Relaxed point defects in HgSO4 (Pmn21)

Each is one defect in a periodic cell, named by the atoms that it adds and removes. Nearby atoms may have rearranged, and its site needn't be the most stable one. Unless it was free, the lattice is the bulk crystal's, which may come from another functional.

S in place of one O atom (Hg8O31S9, charge -1, atomic moments summing to 0.8 μB), loosely relaxed in r2SCAN:
48
Lattice="-6.6273 4.7966 -4.8489 -6.6273 4.7966 4.8489 6.6273 4.7966 -4.8489" pbc="T T T"
O 0.056 8.202 -8.199
O -2.166 10.575 -8.034
O -3.366 6.095 -5.885
O 3.186 6.389 -5.873
O -3.313 11.014 -5.905
O -5.431 8.845 -5.556
O -5.611 13.44 -5.574
O -1.135 8.646 -5.512
O 0.164 6.616 -5.19
S 0.066 8.051 -4.89
Hg -3.28 8.763 -4.906
O -6.839 8.321 -3.624
O 0.191 3.678 -3.398
O 0.03 8.186 -3.413
O -1.943 5.717 -3.323
O -4.28 5.407 -3.216
O -4.47 10.679 -3.203
O 2.123 5.766 -3.134
O -8.799 10.501 -3.138
O -3.349 7.636 -2.921
O -2.22 10.142 -2.848
O 3.445 3.055 -2.606
S -3.163 6.197 -2.649
S 3.316 6.411 -2.52
S -3.259 11.142 -2.487
Hg -6.638 10.441 -2.438
Hg -6.526 5.785 -2.347
Hg 0.044 5.843 -2.345
O -3.084 6.04 -1.188
S -5.377 8.24 -1.244
O -1.137 3.838 -0.977
O -5.418 4.008 -0.608
O -7.938 8.709 -0.511
O -1.294 8.693 -0.494
O 0.176 1.858 -0.415
S 0.007 3.307 -0.202
O -0.129 6.569 -0.202
Hg -10.141 8.653 -0.07
Hg -3.211 3.964 -0.046
S -0.106 8.026 0.059
Hg -3.47 8.809 0.117
O -7.131 6.543 0.227
S -6.86 7.97 0.164
O -4.51 5.887 1.657
O -9.506 7.691 1.915
O -3.349 3.078 2.099
S -3.316 6.386 2.378
Hg -6.644 5.546 2.471

One Hg vacancy (Hg19O80S20, charge -2), relaxed in r2SCAN:
119
Lattice="6.6273 -9.5933 4.8489 -6.6273 -9.5933 4.8489 6.6273 -4.7966 -9.6977" pbc="T T T"
O 6.628 -6.367 -8.25
Hg 6.626 -8.684 -7.244
O 3.29 -8.288 -5.856
O 5.445 -10.484 -5.564
O 7.803 -10.481 -5.566
O 5.449 -5.759 -5.51
O 6.627 -12.582 -5.192
O 6.627 -7.843 -5.098
S 6.625 -11.127 -4.935
Hg 3.341 -5.602 -4.884
Hg 3.283 -10.478 -4.812
Hg 9.963 -10.477 -4.812
O -0.006 -10.886 -3.481
O 6.627 -10.947 -3.474
O 6.626 -15.864 -3.407
O 2.208 -13.49 -3.131
O 4.567 -13.499 -3.103
O 8.69 -13.5 -3.107
O 11.049 -13.485 -3.125
O 2.133 -8.685 -3.103
O 4.475 -8.69 -3.114
O 2.135 -3.895 -3.116
O 3.351 -16.216 -2.691
O 9.905 -16.215 -2.688
O 3.391 -11.386 -2.734
O 9.858 -11.383 -2.733
O 3.308 -6.581 -2.742
S 3.333 -17.671 -2.462
S 9.92 -17.67 -2.462
S 3.338 -12.858 -2.496
S 9.916 -12.855 -2.495
Hg 6.624 -8.727 -2.46
S 3.306 -8.03 -2.474
S 3.296 -3.238 -2.462
Hg 6.626 -18.364 -2.403
Hg 6.629 -13.519 -2.421
Hg -0.003 -8.836 -2.331
O 3.337 -17.88 -1.006
O 3.378 -13.008 -1.023
O 9.868 -13.005 -1.021
O 3.313 -8.216 -1.014
O 5.449 -20.071 -0.739
O 7.796 -20.072 -0.739
O 1.176 -15.352 -0.66
O 5.45 -10.475 -0.656
O 7.793 -10.473 -0.658
O 1.17 -5.73 -0.685
O 5.453 -15.293 -0.645
O 7.798 -15.29 -0.646
O -1.17 -10.515 -0.635
O 1.157 -10.519 -0.642
O 0.005 -3.085 -0.375
O 6.622 -22.162 -0.309
O 6.629 -17.398 -0.286
O -0.002 -7.823 -0.262
O -0.009 -12.625 -0.167
O 6.623 -12.574 -0.249
S 6.622 -20.715 -0.069
S -0.001 -15.964 -0.027
S 6.627 -15.952 -0.014
Hg 3.284 -15.198 -0.036
S -0.006 -11.202 0.022
S 6.622 -11.123 -0.01
Hg 3.293 -10.501 -0.045
S -0.002 -6.363 -0.028
Hg 3.315 -5.641 -0.01
S -0.002 -1.645 0.003
O -0.002 -15.779 1.444
O 6.627 -15.778 1.447
O 6.624 -10.924 1.449
O -0.002 -6.151 1.424
O -0.001 -10.91 1.483
O 2.146 -18.28 1.735
O 4.489 -18.278 1.747
O -2.161 -13.481 1.743
O 2.151 -13.48 1.742
O 4.482 -13.491 1.73
O -2.156 -8.695 1.714
O 2.151 -8.696 1.714
O 4.5 -8.701 1.732
O -2.162 -3.913 1.735
O 2.159 -3.914 1.737
O 3.316 -16.172 2.108
O -3.338 -11.381 2.13
O 3.33 -11.382 2.127
O -3.329 -6.592 2.089
O 3.324 -6.594 2.09
S -3.326 -8.046 2.349
S 3.321 -8.048 2.35
S 3.316 -17.621 2.376
Hg 6.621 -13.565 2.408
Hg -0.004 -13.54 2.361
S 3.322 -12.832 2.384
Hg -0.003 -8.796 2.455
O 3.308 -17.807 3.836
O -3.335 -13.026 3.844
O 3.327 -13.027 3.842
O -3.314 -8.21 3.815
O 3.31 -8.212 3.815
O -1.176 -15.305 4.147
O 1.168 -15.302 4.146
O 5.452 -15.324 4.164
O 5.453 -10.563 4.218
O -5.467 -10.55 4.214
O -1.184 -10.525 4.22
O 1.173 -10.52 4.217
O -0.002 -17.409 4.511
O -0.002 -12.638 4.503
Hg 3.32 -20.093 4.805
S -0.003 -15.96 4.784
Hg 3.305 -15.234 4.838
S -0.004 -11.198 4.827
Hg -3.355 -10.361 4.94
Hg 3.341 -10.36 4.943
O -0.002 -15.785 6.242
O 2.122 -18.292 6.581
O -2.127 -13.522 6.578
O 2.125 -13.519 6.578
Hg -0.003 -18.393 7.389
